Relaxed structures from a DFT study of the aqueous cleavage of the Si-O bond of SiH(OH)2-OSiH3 (a cluster model of hydrogen silsesquioxane) by HF2⁻; 3 further explicit waters

They can include metastable forms and fragments. Learned potentials proposed many of the starting structures.

The reactants' complex (2 F, 13 H, 6 O and 2 Si atoms, charge -1, singlet), relaxed in B3LYP-D4 in a continuum of water:
23
pbc="F F F"
O -2.21 0.112 0.049
Si -1.381 -0.485 1.317
O -0.128 0.484 1.751
O -0.714 -1.942 1.002
Si 0 -3.018 -0.013
F -0.421 3.027 1.698
F -0.384 3.718 -0.484
O -0.906 1.426 -1.835
O 2.289 0.042 0.517
O 1.484 0.079 -2.094
H -1.719 0.594 -0.685
H -2.341 -0.669 2.418
H -0.257 1.479 1.761
H -0.697 -4.32 0.109
H -0.082 -2.541 -1.415
H 1.423 -3.183 0.368
H -0.401 3.401 0.564
H -0.039 0.965 -1.953
H -0.687 2.284 -1.407
H 2.644 -0.801 0.835
H 1.449 0.176 1.019
H 1.807 -0.001 -1.161
H 1.269 -0.827 -2.363

The products' complex (2 F, 13 H, 6 O and 2 Si atoms, charge -1, singlet), relaxed in B3LYP-D4 in a continuum of water:
23
pbc="F F F"
O -0.924 -1.834 -1.505
Si -0.184 -2.681 -0.34
O -0.451 -2.201 1.181
O 1.545 0.863 0.079
Si 3.103 0.326 -0.014
F 1.421 -2.601 -0.618
F 0.038 0.145 1.95
O -0.339 0.688 -1.905
O -2.191 1.473 1.751
O -2.47 2.088 -0.886
H -0.718 -0.857 -1.663
H -0.566 -4.091 -0.462
H -0.258 -1.257 1.497
H 3.36 -0.168 -1.388
H 3.349 -0.756 0.97
H 4.046 1.442 0.262
H 0.965 0.595 0.866
H 0.379 0.818 -1.241
H -1.095 1.231 -1.569
H -1.348 0.95 1.849
H -2.894 0.883 2.06
H -2.374 3.049 -0.959
H -2.396 1.894 0.085

An intermediate (2 F, 13 H, 6 O and 2 Si atoms, charge -1, singlet), relaxed in B3LYP-D4 in a continuum of water:
23
pbc="F F F"
O 1.868 0.037 0.003
Si 1.029 -0.562 1.339
O 0.129 -1.984 1.145
O -0.383 0.409 0.89
Si -0.985 1.724 1.662
F 2.432 -1.522 1.795
F -0.577 1.283 -3.155
O -1.55 -0.076 -1.46
O 1.357 2.353 -1.416
O -0.874 -2.686 -1.319
H 2.769 -0.309 -0.076
H 1.123 0.106 2.664
H 0.645 -2.769 1.385
H -2.045 2.309 0.804
H -1.581 1.364 2.976
H 0.06 2.754 1.903
H -1.003 0.661 -2.42
H -1.112 0.138 -0.587
H -1.376 -1.046 -1.573
H 1.532 1.545 -0.882
H 0.702 2.058 -2.078
H -1.622 -3.289 -1.193
H -0.537 -2.497 -0.408
